Relaxed structures: Sn4SSe3

A uniaxial stress strained Sn4SSe3 along [1-100]. Positive strain is tensile. Indices refer to the conventional cell of the ordered crystal (R-3m). On the cubic axes of the simpler crystal in which S and Se aren't told apart, [1-100] is of the type <211>. The atoms and the rest of the lattice relaxed, so that the only stress is the imposed one.

Sn4SSe3 (R-3m), relaxed in r2SCAN (our DFT code):
{"group": "R-3m", "cell": {"a": 4.22, "c": 41.296}, "sites": [["S", "3b", 0, 0, 0.5], ["Se", "3a", 0, 0, 0], ["Se", "6c", 0, 0, 0.2483], ["Sn", "6c", 0, 0, 0.1275], ["Sn", "6c", 0, 0, 0.3758]]}

Sn4SSe3 (R-3m), relaxed in LDA (VASP):
{"group": "R-3m", "cell": {"a": 4.139, "c": 40.472}, "sites": [["S", "3b", 0, 0, 0.5], ["Se", "3a", 0, 0, 0], ["Se", "6c", 0, 0, 0.2482], ["Sn", "6c", 0, 0, 0.1277], ["Sn", "6c", 0, 0, 0.3759]]}

Sn4SSe3 (R-3m), relaxed in OFR2 (VASP):
{"group": "R-3m", "cell": {"a": 4.175, "c": 40.845}, "sites": [["S", "3b", 0, 0, 0.5], ["Se", "3a", 0, 0, 0], ["Se", "6c", 0, 0, 0.2483], ["Sn", "6c", 0, 0, 0.1275], ["Sn", "6c", 0, 0, 0.3759]]}

Sn4SSe3 (R-3m), relaxed in LC-ωPBE+SOC (our DFT code):
{"group": "R-3m", "cell": {"a": 4.212, "c": 41.396}, "sites": [["S", "3b", 0, 0, 0.5], ["Se", "3a", 0, 0, 0], ["Se", "6c", 0, 0, 0.2485], ["Sn", "6c", 0, 0, 0.1273], ["Sn", "6c", 0, 0, 0.3758]]}

Sn4SSe3 (R-3m), relaxed in vdW-DF-C09 (SIESTA):
{"group": "R-3m", "cell": {"a": 4.223, "c": 41.361}, "sites": [["S", "3b", 0, 0, 0.5], ["Se", "3a", 0, 0, 0], ["Se", "6c", 0, 0, 0.2482], ["Sn", "6c", 0, 0, 0.1277], ["Sn", "6c", 0, 0, 0.3759]]}

Sn4SSe3 (R-3m), -1.2% uniaxial strain along [1-100], relaxed in r2SCAN (our DFT code):
{"group": "C2/m", "cell": {"a": 7.221, "b": 4.232, "c": 14.023, "beta": 99.52}, "sites": [["S", "2d", 0, 0.5, 0.5], ["Se", "2a", 0, 0, 0], ["Se", "4i", 0.2481, 0, 0.7449], ["Sn", "4i", 0.1239, 0.5, 0.8725], ["Sn", "4i", 0.1282, 0, 0.3824]]}

Sn4SSe3 (R-3m), -1.2% uniaxial strain along [1-100], relaxed in PBEsol (our DFT code):
{"group": "C2/m", "cell": {"a": 7.137, "b": 4.186, "c": 13.85, "beta": 99.47}, "sites": [["S", "2d", 0, 0.5, 0.5], ["Se", "2a", 0, 0, 0], ["Se", "4i", 0.2481, 0, 0.7446], ["Sn", "4i", 0.124, 0.5, 0.8724], ["Sn", "4i", 0.128, 0, 0.3829]]}

Sn4SSe3 (R-3m), -1.2% uniaxial strain along [1-100], relaxed in HSE06 (our DFT code):
{"group": "C2/m", "cell": {"a": 7.211, "b": 4.225, "c": 14.018, "beta": 99.52}, "sites": [["S", "2d", 0, 0.5, 0.5], ["Se", "2a", 0, 0, 0], ["Se", "4i", 0.2482, 0, 0.7451], ["Sn", "4i", 0.1239, 0.5, 0.8726], ["Sn", "4i", 0.1282, 0, 0.3824]]}

Sn4SSe3 (R-3m), -1.2% uniaxial strain along [1-100], relaxed in LC-ωPBE+SOC (our DFT code) (doubtful: the cells may be in different spin or electronic states, so their differences needn't come from the stated change):
{"group": "C2/m", "cell": {"a": 7.207, "b": 4.215, "c": 14.034, "beta": 99.55}, "sites": [["S", "2d", 0, 0.5, 0.5], ["Se", "2a", 0, 0, 0], ["Se", "4i", 0.2483, 0, 0.7456], ["Sn", "4i", 0.1235, 0.5, 0.8727], ["Sn", "4i", 0.1289, 0, 0.3819]]}

Sn4SSe3 (R-3m), -2.4% uniaxial strain along [1-100], relaxed in r2SCAN (our DFT code):
{"group": "C2/m", "cell": {"a": 7.133, "b": 4.245, "c": 14.065, "beta": 98.97}, "sites": [["S", "2d", 0, 0.5, 0.5], ["Se", "2a", 0, 0, 0], ["Se", "4i", 0.248, 0, 0.745], ["Sn", "4i", 0.1237, 0.5, 0.8726], ["Sn", "4i", 0.1288, 0, 0.3823]]}

Sn4SSe3 (R-3m), -2.4% uniaxial strain along [1-100], relaxed in PBEsol (our DFT code):
{"group": "C2/m", "cell": {"a": 7.051, "b": 4.2, "c": 13.889, "beta": 98.88}, "sites": [["S", "2d", 0, 0.5, 0.5], ["Se", "2a", 0, 0, 0], ["Se", "4i", 0.248, 0, 0.7446], ["Sn", "4i", 0.1238, 0.5, 0.8724], ["Sn", "4i", 0.1284, 0, 0.3829]]}

Sn4SSe3 (R-3m), -2.4% uniaxial strain along [1-100], relaxed in HSE06 (our DFT code):
{"group": "C2/m", "cell": {"a": 7.124, "b": 4.238, "c": 14.059, "beta": 98.98}, "sites": [["S", "2d", 0, 0.5, 0.5], ["Se", "2a", 0, 0, 0], ["Se", "4i", 0.248, 0, 0.7451], ["Sn", "4i", 0.1236, 0.5, 0.8726], ["Sn", "4i", 0.1289, 0, 0.3823]]}

Sn4SSe3 (R-3m), -2.4% uniaxial strain along [1-100], relaxed in LC-ωPBE+SOC (our DFT code) (doubtful: the cells may be in different spin or electronic states, so their differences needn't come from the stated change):
{"group": "C2/m", "cell": {"a": 7.119, "b": 4.229, "c": 14.072, "beta": 99.02}, "sites": [["S", "2d", 0, 0.5, 0.5], ["Se", "2a", 0, 0, 0], ["Se", "4i", 0.2481, 0, 0.7456], ["Sn", "4i", 0.123, 0.5, 0.8727], ["Sn", "4i", 0.1302, 0, 0.3818]]}

Sn4SSe3 (R-3m), -3.6% uniaxial strain along [1-100], relaxed in r2SCAN (our DFT code):
{"group": "C2/m", "cell": {"a": 7.046, "b": 4.258, "c": 14.113, "beta": 98.38}, "sites": [["S", "2d", 0, 0.5, 0.5], ["Se", "2a", 0, 0, 0], ["Se", "4i", 0.2479, 0, 0.745], ["Sn", "4i", 0.1235, 0.5, 0.8726], ["Sn", "4i", 0.1293, 0, 0.3823]]}

Sn4SSe3 (R-3m), -3.6% uniaxial strain along [1-100], relaxed in PBEsol (our DFT code):
{"group": "C2/m", "cell": {"a": 6.965, "b": 4.214, "c": 13.932, "beta": 98.28}, "sites": [["S", "2d", 0, 0.5, 0.5], ["Se", "2a", 0, 0, 0], ["Se", "4i", 0.2479, 0, 0.7446], ["Sn", "4i", 0.1237, 0.5, 0.8724], ["Sn", "4i", 0.1287, 0, 0.3828]]}

Sn4SSe3 (R-3m), -3.6% uniaxial strain along [1-100], relaxed in LDA (VASP):
{"group": "C2/m", "cell": {"a": 6.912, "b": 4.181, "c": 13.83, "beta": 98.26}, "sites": [["S", "2d", 0, 0.5, 0.5], ["Se", "2a", 0, 0, 0], ["Se", "4i", 0.2479, 0, 0.7446], ["Sn", "4i", 0.1237, 0.5, 0.8725], ["Sn", "4i", 0.1286, 0, 0.3827]]}

Sn4SSe3 (R-3m), -3.6% uniaxial strain along [1-100], relaxed in OFR2 (VASP):
{"group": "C2/m", "cell": {"a": 6.972, "b": 4.221, "c": 13.947, "beta": 98.26}, "sites": [["S", "2d", 0, 0.5, 0.5], ["Se", "2a", 0, 0, 0], ["Se", "4i", 0.2479, 0, 0.7448], ["Sn", "4i", 0.1236, 0.5, 0.8724], ["Sn", "4i", 0.1288, 0, 0.3825]]}

Sn4SSe3 (R-3m), -3.6% uniaxial strain along [1-100], relaxed in HSE06 (our DFT code):
{"group": "C2/m", "cell": {"a": 7.036, "b": 4.254, "c": 14.102, "beta": 98.36}, "sites": [["S", "2d", 0, 0.5, 0.5], ["Se", "2a", 0, 0, 0], ["Se", "4i", 0.2479, 0, 0.7451], ["Sn", "4i", 0.1234, 0.5, 0.8726], ["Sn", "4i", 0.1294, 0, 0.3823]]}

Sn4SSe3 (R-3m), -3.6% uniaxial strain along [1-100], relaxed in LC-ωPBE+SOC (our DFT code) (doubtful: the cells may be in different spin or electronic states, so their differences needn't come from the stated change):
{"group": "C2/m", "cell": {"a": 7.032, "b": 4.255, "c": 14.064, "beta": 98.43}, "sites": [["S", "2d", 0, 0.5, 0.5], ["Se", "2a", 0, 0, 0], ["Se", "4i", 0.2478, 0, 0.7456], ["Sn", "4i", 0.1227, 0.5, 0.8727], ["Sn", "4i", 0.1312, 0, 0.3818]]}

Sn4SSe3 (R-3m), -3.6% uniaxial strain along [1-100], relaxed in vdW-DF-C09 (SIESTA):
{"group": "C2/m", "cell": {"a": 7.053, "b": 4.263, "c": 14.135, "beta": 98.25}, "sites": [["S", "2d", 0, 0.5, 0.5], ["Se", "2a", 0, 0, 0], ["Se", "4i", 0.2479, 0, 0.7446], ["Sn", "4i", 0.1238, 0.5, 0.8723], ["Sn", "4i", 0.1284, 0, 0.383]]}

Sn4SSe3 (R-3m), -3.6% uniaxial strain along [1-100], other dimensions held, relaxed in r2SCAN (our DFT code):
{"group": "C2/m", "cell": {"a": 7.045, "b": 4.22, "c": 13.965, "beta": 99.68}, "sites": [["S", "2d", 0, 0.5, 0.5], ["Se", "2a", 0, 0, 0], ["Se", "4i", 0.2478, 0, 0.7448], ["Sn", "4i", 0.1235, 0.5, 0.8725], ["Sn", "4i", 0.1293, 0, 0.3825]]}

Sn4SSe3 (R-3m), -3.6% uniaxial strain along [1-100], other dimensions held, relaxed in PBEsol (our DFT code):
{"group": "C2/m", "cell": {"a": 6.964, "b": 4.171, "c": 13.798, "beta": 99.69}, "sites": [["S", "2d", 0, 0.5, 0.5], ["Se", "2a", 0, 0, 0], ["Se", "4i", 0.2479, 0, 0.7445], ["Sn", "4i", 0.1237, 0.5, 0.8724], ["Sn", "4i", 0.1288, 0, 0.383]]}

Sn4SSe3 (R-3m), -3.6% uniaxial strain along [1-100], other dimensions held, relaxed in HSE06 (our DFT code):
{"group": "C2/m", "cell": {"a": 7.036, "b": 4.214, "c": 13.956, "beta": 99.67}, "sites": [["S", "2d", 0, 0.5, 0.5], ["Se", "2a", 0, 0, 0], ["Se", "4i", 0.2478, 0, 0.7449], ["Sn", "4i", 0.1235, 0.5, 0.8725], ["Sn", "4i", 0.1294, 0, 0.3825]]}

Sn4SSe3 (R-3m), -3.6% uniaxial strain along [1-100], other dimensions held, relaxed in LC-ωPBE+SOC (our DFT code) (doubtful: the cells may be in different spin or electronic states, so their differences needn't come from the stated change):
{"group": "C2/m", "cell": {"a": 7.032, "b": 4.211, "c": 13.998, "beta": 99.64}, "sites": [["S", "2d", 0, 0.5, 0.5], ["Se", "2a", 0, 0, 0], ["Se", "4i", 0.2478, 0, 0.7455], ["Sn", "4i", 0.1227, 0.5, 0.8727], ["Sn", "4i", 0.1311, 0, 0.3819]]}
